Relaxed structures from a DFT study of Si3Ge (P-4m2) with As on 3.12% of the Ge sites (3.8×10²⁰ cm⁻³); ordered alloy, periodic array of neutral dopants, at the undoped r2SCAN lattice

They can include metastable forms, forms that only their symmetry keeps from distorting, and reference structures, such as a clean host or a free molecule. Many lattices were held, and may come from another functional.

A doped cell (1 As, 31 Ge and 96 Si atoms), relaxed in r2SCAN on the undoped crystal's lattice:
128
Lattice="7.7711 7.7711 10.9852 7.7711 -7.7711 -10.9852 -7.7711 7.7711 -10.9852" pbc="T T T"
Si 1.945 0 -17.874
Ge 0 0 -16.475
Ge 0 3.885 -16.476
Si 3.884 -1.943 -15.071
Si 0 1.943 -15.072
Si 3.884 1.943 -15.071
Si 1.942 -1.943 -13.731
Si -1.942 1.943 -13.731
Si 1.942 1.943 -13.731
Si -1.943 5.827 -13.73
Si 1.943 5.827 -13.73
Si 5.822 -3.879 -12.391
Si 1.941 0 -12.391
Si 5.826 0 -12.39
Si -1.939 3.885 -12.39
Si 1.939 3.885 -12.39
Si 5.822 3.879 -12.391
Ge 3.881 -3.881 -10.985
Ge 0 0 -10.985
Ge 3.883 0 -10.989
Ge -3.881 3.881 -10.985
Ge 0 3.883 -10.982
Ge 3.881 3.881 -10.985
Ge -3.881 7.771 -10.97
Ge 0 7.771 -10.981
Ge 3.881 7.771 -10.97
Si 7.771 -5.799 -9.558
Si 3.885 -1.939 -9.581
Si 7.771 -1.945 -9.576
Si 0 1.941 -9.58
Si 3.885 1.939 -9.581
Si 7.771 1.945 -9.576
Si -3.879 5.822 -9.58
Si 0 5.826 -9.58
Si 3.879 5.822 -9.58
Si 7.771 5.799 -9.558
Si 1.943 -1.942 -8.24
Si 5.827 -1.943 -8.24
Si -1.943 1.942 -8.24
Si 1.943 1.942 -8.24
Si 5.827 1.943 -8.24
Si -5.814 5.837 -8.235
Si -1.939 5.829 -8.236
Si 1.939 5.829 -8.236
Si 5.814 5.837 -8.235
Si -5.814 9.706 -8.235
Si -1.939 9.713 -8.236
Si 1.939 9.713 -8.236
Si 5.814 9.706 -8.235
Si 5.833 -3.883 -6.899
Si 9.709 -3.883 -6.899
Si 1.943 0 -6.899
Si 5.83 0 -6.898
Si 9.713 0 -6.898
Si -1.943 3.884 -6.9
Si 1.943 3.884 -6.9
Si 5.833 3.883 -6.899
Si 9.709 3.883 -6.899
Si -1.943 7.771 -6.896
Si 1.943 7.771 -6.896
Si 5.826 7.771 -6.888
Ge 0 0 -5.495
Ge 3.885 0 -5.495
Ge 7.771 0 -5.493
Ge -3.884 3.887 -5.493
Ge 0 3.89 -5.498
Ge 3.884 3.887 -5.493
Ge 7.771 3.886 -5.49
Ge -3.881 7.771 -5.488
Ge 0 7.771 -5.493
Ge 3.881 7.771 -5.488
Ge -3.884 11.655 -5.493
Ge 3.884 11.655 -5.493
Si 3.888 -1.938 -4.087
Si 7.771 -1.941 -4.088
Si 11.654 -1.938 -4.087
Si 0 1.945 -4.097
Si 3.888 1.938 -4.087
Si 7.771 1.941 -4.088
Si 11.654 1.938 -4.087
Si 0 5.828 -4.09
Si 3.887 5.828 -4.086
Si 7.771 5.828 -4.087
Si 0 9.714 -4.09
Si 3.887 9.714 -4.086
Si -1.934 1.957 -2.75
Si 1.934 1.957 -2.75
Si -1.934 13.585 -2.75
Si 1.934 13.585 -2.75
Si 5.828 1.944 -2.745
Si 9.714 1.944 -2.745
Si -1.942 5.832 -2.749
Si 1.942 5.832 -2.749
Si 5.829 5.829 -2.746
Si -1.942 9.71 -2.749
Si 1.942 9.71 -2.749
Si 1.972 0 -1.427
Si 5.826 0 -1.409
Si 9.716 0 -1.409
Si 13.57 0 -1.427
Si 1.949 3.892 -1.405
Si 5.832 3.886 -1.405
Si 9.71 3.886 -1.405
Si 1.945 7.771 -1.405
Si 5.83 7.771 -1.406
Si 1.949 11.65 -1.405
As 0 0 0
Ge 0 3.89 -0.015
Ge 3.89 3.89 0
Ge 7.771 3.888 0.003
Ge 0 7.771 -0.004
Ge 3.888 7.771 -0.003
Ge 0 11.653 -0.015
Si 3.892 1.949 1.405
Si 7.771 1.945 1.405
Si 11.65 1.949 1.405
Si 3.886 5.832 1.405
Si 7.771 5.83 1.406
Si 3.886 9.71 1.405
Si 1.944 5.828 2.745
Si 5.829 5.829 2.746
Si 1.944 9.714 2.745
Si 5.828 3.887 4.086
Si 9.714 3.887 4.086
Si 5.828 7.771 4.087
Ge 7.771 3.881 5.488
Ge 3.886 7.771 5.49
Si 7.771 5.826 6.888
